Relaxed structures from a DFT study of O on C's site at the Si core of the 30° Shockley partial in SiC (F-43m)

They can include metastable forms and reference structures, such as a clean host or a free molecule. Learned potentials proposed many of the starting structures, and made any amorphous part.

The defect in the dipole's cell (C287OSi288, charge +2), relaxed in r2SCAN:
576
Lattice="16.4965 -15.1155 0.7512 15.6266 15.1155 -0.6638 0 0 12.3218" pbc="T T T"
C 9.607 7.231 -0.277
Si 20.337 5.347 -0.168
C 20.322 7.223 -0.173
Si 11.403 7.849 -0.194
Si 22.091 7.859 -0.227
C 11.419 9.756 -0.177
C 16.853 2.197 -0.057
Si 13.271 2.824 -0.094
C 13.222 4.712 -0.145
C 18.572 4.713 -0.126
Si 15.002 5.336 -0.125
C 14.985 7.225 -0.136
Si 16.767 7.849 -0.131
C 16.77 9.736 -0.105
Si 13.222 10.365 -0.111
Si 18.55 10.36 -0.124
C 18.568 12.246 -0.071
Si 11.666 0.3 0.04
C 13.263 12.266 -0.038
Si 15.072 12.897 -0.019
C 9.974 -0.364 0.115
Si 9.988 -2.253 0.23
Si 20.626 -2.191 0.173
C 22.516 -5.334 0.314
C 24.308 -2.758 0.323
Si 8.252 -4.816 0.368
Si 24.304 -4.704 0.38
C 8.273 -2.997 0.362
C 6.463 -5.395 0.454
Si 4.708 -2.236 0.548
Si 26.107 -2.264 0.586
O 26.162 -0.37 0.733
C 4.735 -0.339 0.659
Si 3.051 0.319 0.745
C 31.674 -0.319 0.847
Si 29.939 0.337 0.896
C 3.237 2.21 0.916
Si 5.062 2.82 0.976
Si 26.531 2.894 1.147
C 5.099 4.714 1.059
C 24.781 2.301 1.238
C 26.552 4.752 1.178
Si 6.905 5.316 1.189
Si 8.707 7.866 1.237
C 7.368 -0.503 1.26
C 8.785 2.145 1.317
C 10.524 4.703 1.326
Si 22.992 5.387 1.284
C 22.985 7.25 1.296
Si 10.565 2.808 1.383
Si 21.266 2.847 1.397
C 15.902 4.711 1.424
C 21.237 4.726 1.364
Si 12.312 5.333 1.378
Si 17.675 5.339 1.414
C 12.302 7.23 1.359
C 17.657 7.223 1.405
Si 14.093 7.85 1.401
Si 19.432 7.849 1.378
C 14.104 9.745 1.428
C 19.43 9.729 1.399
Si 15.895 10.367 1.445
C 23.109 -0.316 1.474
Si 19.596 0.321 1.545
C 14.179 2.196 1.47
C 19.517 2.204 1.462
Si 15.949 2.825 1.47
C 15.931 12.261 1.507
Si 17.724 12.893 1.496
C 12.524 -0.325 1.618
C 17.846 -0.318 1.581
Si 9.001 0.268 1.571
Si 14.278 0.31 1.581
Si 24.71 0.52 1.624
C 14.403 -12.894 1.703
Si 16.199 -12.263 1.676
C 16.233 -10.379 1.735
Si 18.024 -9.751 1.744
Si 16.219 -4.718 1.738
C 16.173 -2.834 1.687
Si 12.608 -2.209 1.706
Si 17.94 -2.203 1.682
Si 12.696 -9.73 1.783
C 12.691 -7.858 1.8
C 18.033 -7.863 1.766
Si 14.467 -7.228 1.767
Si 19.821 -7.239 1.8
C 14.446 -5.347 1.754
C 19.811 -5.346 1.78
Si 10.887 -4.734 1.817
Si 21.594 -4.717 1.827
C 10.854 -2.854 1.782
C 21.558 -2.824 1.76
Si 7.359 -2.304 1.842
Si 23.326 -2.172 1.791
C 23.415 -7.884 1.917
Si 9.135 -7.247 1.899
C 9.125 -5.382 1.911
C 25.216 -5.325 1.957
Si 5.576 -4.765 2.009
C 5.589 -2.894 2.038
Si 27.014 -4.723 2.093
C 27.038 -2.768 2.147
Si 5.799 0.273 2.115
Si 28.877 -2.217 2.251
C 2.188 -0.326 2.278
Si 0.451 0.321 2.326
C 29.013 -0.313 2.403
C 5.989 2.153 2.506
C 27.397 2.272 2.691
Si 25.663 5.389 2.738
Si 27.46 0.469 2.815
Si 7.818 2.743 2.781
Si 23.886 2.942 2.826
C 7.813 4.665 2.765
C 23.885 4.786 2.807
Si 9.607 5.318 2.838
C 9.607 7.232 2.803
C 22.168 2.22 2.936
C 13.218 4.709 2.935
Si 20.34 5.35 2.911
C 14.986 7.225 2.944
C 20.324 7.228 2.907
Si 11.399 7.858 2.882
Si 16.769 7.85 2.95
Si 22.093 7.866 2.852
C 11.412 9.773 2.897
Si 22.219 0.334 3.042
C 11.482 2.184 2.965
C 16.856 2.198 3.021
Si 13.264 2.819 2.988
Si 18.615 2.832 2.996
C 18.574 4.715 2.953
Si 15.001 5.335 2.956
C 16.776 9.741 2.974
Si 13.216 10.373 2.967
Si 18.559 10.365 2.956
C 13.249 12.275 3.036
C 18.599 12.258 3.007
C 15.191 -0.32 3.126
C 20.493 -0.313 3.111
Si 11.584 0.302 3.133
Si 16.942 0.313 3.106
Si 15.059 12.893 3.059
C 17.061 -12.901 3.206
Si 18.864 -12.272 3.216
C 13.511 -2.84 3.245
C 18.855 -2.832 3.247
Si 15.27 -2.205 3.215
C 9.79 -0.344 3.216
Si 13.572 -12.227 3.265
C 13.574 -10.36 3.312
C 18.907 -10.382 3.286
Si 20.705 -9.763 3.34
Si 15.36 -9.736 3.286
C 15.357 -7.855 3.305
Si 17.14 -7.23 3.303
C 11.786 -5.358 3.343
C 17.121 -5.344 3.288
Si 13.552 -4.721 3.295
Si 18.901 -4.719 3.303
Si 9.943 -2.22 3.314
Si 20.625 -2.198 3.262
C 10.034 -7.869 3.412
C 20.722 -7.864 3.355
Si 11.803 -7.231 3.353
Si 22.516 -7.242 3.43
C 22.522 -5.328 3.395
C 24.333 -2.744 3.408
C 6.456 -5.377 3.534
Si 8.217 -4.736 3.454
Si 24.315 -4.686 3.466
C 8.179 -2.82 3.453
Si 4.769 -2.244 3.624
Si 26.172 -2.191 3.728
C 4.946 -0.35 3.715
Si 3.151 0.304 3.808
C 31.658 -0.323 3.927
Si 29.942 0.341 4.029
Si 24.784 0.522 3.979
C 3.261 2.198 3.99
Si 5.077 2.809 4.049
C 26.431 -0.314 4.089
C 5.105 4.708 4.132
C 24.785 2.333 4.338
Si 26.527 2.938 4.268
C 26.551 4.785 4.264
Si 6.907 5.316 4.266
Si 8.706 7.868 4.318
C 8.75 2.126 4.416
C 10.517 4.694 4.408
C 21.236 4.727 4.442
Si 22.991 5.388 4.372
C 12.299 7.23 4.436
C 22.985 7.25 4.373
C 14.182 2.196 4.547
C 19.513 2.204 4.541
Si 10.551 2.795 4.47
Si 15.95 2.826 4.549
Si 21.262 2.849 4.483
C 15.903 4.711 4.503
Si 12.308 5.33 4.457
Si 17.676 5.339 4.493
C 17.656 7.222 4.485
Si 19.431 7.848 4.459
Si 14.09 7.85 4.479
C 14.102 9.746 4.504
C 19.427 9.727 4.482
Si 15.893 10.367 4.523
C 23.209 -0.274 4.59
Si 14.282 0.31 4.642
Si 19.587 0.321 4.636
C 15.931 12.261 4.58
Si 17.725 12.894 4.567
C 12.531 -0.328 4.666
C 17.839 -0.318 4.663
C 14.403 -12.889 4.788
Si 16.198 -12.259 4.762
C 16.233 -10.374 4.817
Si 18.024 -9.746 4.827
C 18.034 -7.858 4.847
C 14.447 -5.344 4.837
Si 16.22 -4.717 4.821
C 10.855 -2.858 4.836
C 16.172 -2.833 4.77
C 21.575 -2.809 4.84
Si 12.608 -2.212 4.773
Si 17.938 -2.202 4.764
Si 8.928 0.26 4.823
Si 12.699 -9.72 4.873
C 12.693 -7.849 4.885
Si 14.469 -7.224 4.851
Si 19.823 -7.235 4.882
C 19.816 -5.34 4.86
Si 10.888 -4.736 4.885
Si 21.602 -4.707 4.909
Si 23.358 -2.148 4.874
C 23.416 -7.886 4.996
Si 9.135 -7.248 4.961
C 9.126 -5.385 4.956
C 25.217 -5.329 5.04
Si 5.573 -4.77 5.101
Si 7.337 -2.298 5.103
Si 27.02 -4.73 5.192
C 5.576 -2.903 5.15
C 27.059 -2.829 5.27
C 2.201 -0.324 5.321
Si 28.879 -2.212 5.35
Si 0.459 0.32 5.392
Si 5.721 0.29 5.369
C 29.011 -0.308 5.531
C 5.956 2.177 5.605
C 7.339 -0.492 5.683
Si 27.27 0.352 5.668
C 27.381 2.239 5.753
C 7.807 4.672 5.847
Si 25.653 5.401 5.825
Si 7.798 2.757 5.872
Si 23.887 2.909 5.899
C 23.883 4.775 5.889
Si 9.604 5.319 5.92
C 9.607 7.23 5.884
Si 22.092 7.858 5.933
C 11.499 2.186 6.043
C 22.16 2.224 6.013
C 13.221 4.713 6.014
C 18.573 4.713 6.034
Si 15.002 5.337 6.035
Si 20.338 5.347 5.992
C 14.984 7.226 6.024
C 20.322 7.223 5.987
Si 16.766 7.849 6.03
Si 11.402 7.85 5.966
C 11.421 9.75 5.984
Si 13.219 10.368 6.049
Si 18.549 10.36 6.037
Si 22.252 0.346 6.101
C 16.853 2.197 6.102
Si 13.271 2.825 6.066
Si 18.614 2.831 6.078
C 16.769 9.737 6.055
C 18.566 12.246 6.09
C 13.266 12.264 6.12
Si 15.07 12.897 6.142
C 15.174 -0.319 6.208
C 20.505 -0.305 6.176
Si 11.666 0.3 6.201
Si 16.933 0.312 6.188
C 17.066 -12.902 6.282
Si 18.868 -12.274 6.291
C 13.5 -2.835 6.327
C 18.857 -2.83 6.325
Si 15.263 -2.203 6.296
Si 20.628 -2.189 6.336
C 9.973 -0.364 6.276
Si 13.536 -12.249 6.355
C 13.571 -10.369 6.393
C 18.909 -10.384 6.361
Si 20.707 -9.768 6.416
Si 15.354 -9.741 6.368
C 15.357 -7.858 6.386
C 20.722 -7.869 6.434
Si 11.798 -7.225 6.436
Si 17.139 -7.231 6.384
C 11.777 -5.349 6.425
C 17.123 -5.345 6.368
Si 13.547 -4.717 6.376
Si 18.902 -4.718 6.383
Si 9.988 -2.252 6.391
C 10.023 -7.849 6.496
Si 22.515 -7.245 6.509
C 22.519 -5.333 6.476
Si 8.253 -4.816 6.529
Si 24.311 -4.688 6.545
C 8.273 -2.997 6.522
C 24.321 -2.761 6.489
C 6.463 -5.395 6.614
Si 4.707 -2.236 6.709
Si 26.143 -2.182 6.807
C 4.734 -0.339 6.82
Si 3.05 0.319 6.908
C 31.685 -0.321 7.009
C 26.298 -0.29 7.129
Si 29.942 0.324 7.073
C 3.237 2.209 7.079
Si 5.061 2.819 7.137
C 5.098 4.713 7.22
Si 26.52 2.907 7.317
C 26.546 4.769 7.34
Si 6.904 5.316 7.35
C 7.367 -0.504 7.421
C 24.752 2.348 7.417
Si 22.992 5.39 7.449
Si 8.706 7.866 7.398
C 8.784 2.144 7.478
Si 10.565 2.808 7.543
C 10.524 4.701 7.486
C 21.236 4.727 7.524
Si 12.312 5.332 7.538
C 12.302 7.227 7.52
C 22.984 7.253 7.457
Si 19.432 7.849 7.539
C 23.086 -0.31 7.645
C 14.18 2.196 7.63
C 19.515 2.204 7.622
Si 15.949 2.826 7.631
Si 21.265 2.848 7.56
C 15.902 4.712 7.584
Si 17.676 5.339 7.574
C 17.657 7.223 7.565
Si 14.092 7.849 7.562
C 14.103 9.743 7.588
C 19.43 9.729 7.559
Si 15.893 10.367 7.606
C 17.844 -0.318 7.74
Si 9 0.267 7.732
Si 14.278 0.31 7.741
Si 19.595 0.321 7.706
C 15.931 12.259 7.67
Si 17.722 12.893 7.658
Si 16.192 -12.266 7.841
C 16.172 -2.833 7.848
Si 17.939 -2.203 7.842
C 12.524 -0.325 7.779
Si 24.718 0.532 7.751
C 14.404 -12.9 7.865
C 16.233 -10.38 7.897
Si 18.022 -9.753 7.906
Si 12.692 -9.728 7.949
C 18.032 -7.863 7.927
Si 14.467 -7.227 7.929
C 14.446 -5.346 7.915
C 19.81 -5.347 7.94
Si 16.219 -4.718 7.899
C 10.854 -2.853 7.943
C 21.555 -2.823 7.92
Si 12.608 -2.209 7.867
Si 23.325 -2.161 7.937
C 12.691 -7.854 7.962
Si 19.82 -7.239 7.961
Si 10.887 -4.732 7.98
Si 21.594 -4.715 7.986
Si 7.359 -2.305 8.003
C 23.415 -7.887 8.078
Si 9.135 -7.244 8.063
C 9.124 -5.38 8.073
C 25.218 -5.332 8.119
Si 5.576 -4.766 8.17
C 5.588 -2.895 8.198
Si 27.023 -4.735 8.263
C 27.064 -2.836 8.337
Si 5.798 0.272 8.276
Si 28.883 -2.221 8.419
C 2.187 -0.327 8.442
Si 0.446 0.317 8.493
C 29.026 -0.323 8.582
Si 27.299 0.328 8.666
C 5.988 2.152 8.667
C 27.378 2.223 8.821
Si 7.817 2.742 8.942
C 7.813 4.663 8.926
Si 25.66 5.388 8.901
Si 23.883 2.953 8.982
C 23.878 4.799 8.978
Si 9.606 5.316 8.999
C 9.607 7.227 8.965
Si 11.402 7.847 9.047
Si 22.094 7.866 9.014
C 11.482 2.184 9.126
C 22.163 2.223 9.099
Si 13.264 2.819 9.149
C 13.218 4.708 9.096
C 18.574 4.715 9.114
Si 15.001 5.335 9.117
Si 20.34 5.35 9.073
C 14.986 7.225 9.105
C 20.324 7.228 9.068
Si 16.768 7.85 9.111
C 16.776 9.74 9.135
C 11.419 9.75 9.065
Si 13.217 10.365 9.13
Si 18.559 10.365 9.117
Si 22.211 0.333 9.192
C 16.856 2.198 9.182
Si 18.616 2.832 9.158
C 13.255 12.262 9.205
C 18.599 12.257 9.169
Si 15.06 12.894 9.224
C 15.191 -0.32 9.287
C 20.482 -0.312 9.275
Si 11.584 0.302 9.294
Si 16.942 0.313 9.267
C 17.058 -12.905 9.369
Si 13.532 -12.259 9.422
Si 18.86 -12.274 9.378
C 18.905 -10.384 9.447
Si 15.35 -9.745 9.446
C 17.119 -5.347 9.449
C 13.51 -2.84 9.406
C 18.852 -2.833 9.407
Si 15.27 -2.205 9.376
Si 20.62 -2.196 9.418
C 9.79 -0.344 9.377
C 13.568 -10.376 9.471
Si 20.703 -9.765 9.5
C 15.355 -7.861 9.465
C 20.721 -7.866 9.515
Si 11.803 -7.232 9.515
Si 17.136 -7.233 9.464
C 11.786 -5.358 9.505
Si 13.552 -4.721 9.456
Si 18.899 -4.721 9.463
Si 9.943 -2.219 9.476
C 10.033 -7.868 9.577
Si 22.515 -7.244 9.589
C 22.519 -5.331 9.555
Si 8.217 -4.736 9.616
Si 24.311 -4.687 9.619
C 8.179 -2.819 9.615
C 24.327 -2.752 9.562
C 6.456 -5.377 9.696
Si 4.769 -2.245 9.785
Si 26.165 -2.2 9.863
C 4.946 -0.351 9.877
Si 3.149 0.303 9.97
C 31.647 -0.324 10.098
Si 29.909 0.319 10.146
Si 24.757 0.528 10.106
C 26.406 -0.328 10.206
C 3.26 2.197 10.152
Si 5.075 2.808 10.21
C 5.104 4.707 10.292
Si 26.528 2.9 10.388
C 26.554 4.761 10.423
Si 6.906 5.314 10.426
C 24.779 2.336 10.498
Si 22.991 5.39 10.536
C 22.984 7.252 10.539
Si 8.705 7.863 10.476
C 8.75 2.126 10.577
Si 10.551 2.794 10.631
Si 21.263 2.848 10.642
C 10.517 4.693 10.57
C 21.235 4.727 10.606
Si 12.309 5.327 10.62
C 12.3 7.224 10.601
C 17.657 7.222 10.646
Si 14.092 7.847 10.642
Si 19.431 7.848 10.62
C 19.427 9.727 10.644
C 23.192 -0.276 10.749
C 14.182 2.195 10.709
C 19.513 2.204 10.705
Si 15.95 2.825 10.71
C 15.903 4.711 10.664
Si 17.676 5.338 10.654
C 14.104 9.742 10.668
Si 15.895 10.366 10.685
C 15.933 12.259 10.744
Si 17.725 12.894 10.729
C 12.531 -0.328 10.827
C 17.837 -0.319 10.827
Si 14.282 0.309 10.804
Si 19.584 0.32 10.797
C 14.39 -12.906 10.946
Si 16.185 -12.268 10.919
C 16.17 -2.834 10.931
Si 12.608 -2.212 10.934
Si 17.936 -2.203 10.925
C 16.228 -10.381 10.977
Si 18.019 -9.751 10.986
Si 12.696 -9.731 11.026
C 12.692 -7.857 11.045
C 18.031 -7.862 11.008
Si 14.466 -7.229 11.01
Si 19.82 -7.237 11.041
C 14.445 -5.347 10.998
C 19.813 -5.343 11.021
Si 10.888 -4.737 11.046
Si 16.218 -4.719 10.981
C 10.855 -2.859 10.998
C 21.569 -2.812 10.998
Si 23.344 -2.143 11.011
Si 8.928 0.26 10.984
Si 9.135 -7.25 11.123
C 9.126 -5.386 11.119
Si 21.598 -4.709 11.065
C 23.415 -7.888 11.156
C 25.215 -5.332 11.199
Si 5.573 -4.77 11.263
Si 27.019 -4.748 11.344
C 5.576 -2.904 11.312
Si 7.336 -2.298 11.264
C 27.054 -2.833 11.421
Si 28.883 -2.227 11.506
C 2.199 -0.324 11.485
Si 0.453 0.317 11.547
Si 5.721 0.289 11.529
C 28.985 -0.327 11.701
Si 27.271 0.331 11.69
C 7.34 -0.491 11.844
C 5.956 2.177 11.766
C 27.364 2.189 11.92
Si 7.798 2.757 12.033
Si 23.894 2.9 12.044
C 7.807 4.672 12.008
Si 25.657 5.387 11.979
C 23.886 4.767 12.056
Si 9.604 5.318 12.081
Si 22.249 0.345 12.249
C 11.499 2.185 12.204
C 22.165 2.223 12.177
Si 18.614 2.831 12.239
C 20.506 -0.306 12.341
C 17.062 -12.904 12.441
C 15.174 -0.32 12.37
Si 16.933 0.311 12.35
Si 13.533 -12.267 12.505
Si 18.866 -12.275 12.451
C 18.907 -10.384 12.521
Si 15.35 -9.748 12.526
C 15.354 -7.864 12.546
Si 17.137 -7.234 12.544
C 17.121 -5.347 12.529
Si 13.546 -4.719 12.536
Si 18.901 -4.72 12.543
C 13.5 -2.836 12.488
C 18.857 -2.831 12.486
Si 15.263 -2.204 12.457
C 13.563 -10.384 12.552
Si 20.706 -9.769 12.577
C 20.721 -7.869 12.594
Si 11.798 -7.229 12.594
C 11.776 -5.353 12.585
C 10.025 -7.86 12.657
Si 22.514 -7.248 12.669
